Relaxed crystal structures

BaNi2H6 (P6/mmm), relaxed in r2SCAN:
{"group": "P6/mmm", "cell": {"a": 4.6, "c": 4.844}, "sites": [["Ba", "1a", 0, 0, 0], ["Ni", "2d", "1/3", "2/3", 0.5], ["H", "6i", 0.5, 0, 0.3058]]}

BaNiAsH (P4/nmm), relaxed in r2SCAN:
{"group": "P4/nmm", "origin": 2, "cell": {"a": 4.193, "c": 8.988}, "sites": [["Ba", "2c", 0.25, 0.25, 0.1759], ["Ni", "2b", 0.75, 0.25, 0.5], ["As", "2c", 0.25, 0.25, 0.6193], ["H", "2a", 0.75, 0.25, 0]]}

Ba3Ni2As2H4 (I4/mmm), relaxed in r2SCAN:
{"group": "I4/mmm", "cell": {"a": 4.241, "c": 24.361}, "sites": [["Ba", "2a", 0, 0, 0], ["Ba", "4e", 0, 0, 0.3682], ["Ni", "4d", 0, 0.5, 0.25], ["As", "4e", 0, 0, 0.207], ["H", "8g", 0, 0.5, 0.0669]]}

BaNiPH (P4/mmm), relaxed in r2SCAN:
{"group": "P4/mmm", "cell": {"a": 4.035, "c": 18.315}, "sites": [["Ba", "1a", 0, 0, 0], ["Ba", "2h", 0.5, 0.5, 0.1826], ["Ba", "1b", 0, 0, 0.5], ["Ni", "4i", 0, 0.5, 0.3416], ["P", "2g", 0, 0, 0.2862], ["P", "2h", 0.5, 0.5, 0.3958], ["H", "4i", 0, 0.5, 0.0923]]}

Ba2Ni3 (P-3m1), relaxed in r2SCAN:
{"group": "P-3m1", "cell": {"a": 4.166, "c": 9.258}, "sites": [["Ba", "2d", "1/3", "2/3", 0.2341], ["Ni", "1b", 0, 0, 0.5], ["Ni", "2d", "1/3", "2/3", 0.5296]]}

Ba3Ni4P4H2 (P4/mmm), relaxed in r2SCAN:
{"group": "P4/mmm", "cell": {"a": 3.985, "c": 30.27}, "sites": [["Ba", "1a", 0, 0, 0], ["Ba", "2h", 0.5, 0.5, 0.1114], ["Ba", "2g", 0, 0, 0.3063], ["Ba", "1d", 0.5, 0.5, 0.5], ["Ni", "4i", 0, 0.5, 0.2089], ["Ni", "4i", 0, 0.5, 0.4031], ["P", "2g", 0, 0, 0.1745], ["P", "2h", 0.5, 0.5, 0.2426], ["P", "2h", 0.5, 0.5, 0.3691], ["P", "2g", 0, 0, 0.4371], ["H", "4i", 0, 0.5, 0.0563]]}

Ba2Ni3P3H (P4/mmm), relaxed in r2SCAN:
{"group": "P4/mmm", "cell": {"a": 3.953, "c": 42.412}, "sites": [["Ba", "1a", 0, 0, 0], ["Ba", "2h", 0.5, 0.5, 0.0799], ["Ba", "2g", 0, 0, 0.2203], ["Ba", "2h", 0.5, 0.5, 0.36], ["Ba", "1b", 0, 0, 0.5], ["Ni", "4i", 0, 0.5, 0.1501], ["Ni", "4i", 0, 0.5, 0.2901], ["Ni", "4i", 0, 0.5, 0.43], ["P", "2g", 0, 0, 0.125], ["P", "2h", 0.5, 0.5, 0.1747], ["P", "2h", 0.5, 0.5, 0.2653], ["P", "2g", 0, 0, 0.315], ["P", "2g", 0, 0, 0.4052], ["P", "2h", 0.5, 0.5, 0.4548], ["H", "4i", 0, 0.5, 0.0404]]}

Ba3Ni4P4H2 (I4/mmm), relaxed in r2SCAN:
{"group": "I4/mmm", "cell": {"a": 3.97, "c": 30.332}, "sites": [["Ba", "2a", 0, 0, 0], ["Ba", "4e", 0, 0, 0.3048], ["Ni", "8g", 0, 0.5, 0.0975], ["P", "4e", 0, 0, 0.4367], ["P", "4e", 0, 0, 0.1323], ["H", "4d", 0, 0.5, 0.25]]}

Ba3Ni4P4H2 (I4/mmm), relaxed in r2SCAN:
{"group": "I4/mmm", "cell": {"a": 3.981, "c": 30.926}, "sites": [["Ba", "2a", 0, 0, 0], ["Ba", "4e", 0, 0, 0.3182], ["Ni", "8g", 0, 0.5, 0.0958], ["P", "4e", 0, 0, 0.4396], ["P", "4e", 0, 0, 0.1272], ["H", "4e", 0, 0, 0.1798]]}

Ba3Ni4P4H2 (P4mm), relaxed in r2SCAN:
{"group": "P4mm", "cell": {"a": 3.92, "c": 31.061}, "sites": [["Ba", "1a", 0, 0, 0], ["Ba", "1b", 0.5, 0.5, 0.1076], ["Ba", "1a", 0, 0, 0.3011], ["Ba", "1b", 0.5, 0.5, 0.4937], ["Ba", "1a", 0, 0, 0.6867], ["Ba", "1b", 0.5, 0.5, 0.8805], ["Ni", "2c", 0.5, 0, 0.2043], ["Ni", "2c", 0.5, 0, 0.3973], ["Ni", "2c", 0.5, 0, 0.5902], ["Ni", "2c", 0.5, 0, 0.7833], ["P", "1a", 0, 0, 0.1694], ["P", "1b", 0.5, 0.5, 0.2385], ["P", "1b", 0.5, 0.5, 0.3627], ["P", "1a", 0, 0, 0.4318], ["P", "1a", 0, 0, 0.5556], ["P", "1b", 0.5, 0.5, 0.6247], ["P", "1b", 0.5, 0.5, 0.7485], ["P", "1a", 0, 0, 0.8173], ["H", "2c", 0.5, 0, 0.0537], ["H", "1a", 0, 0, 0.9135], ["H", "1b", 0.5, 0.5, 0.9709]]}
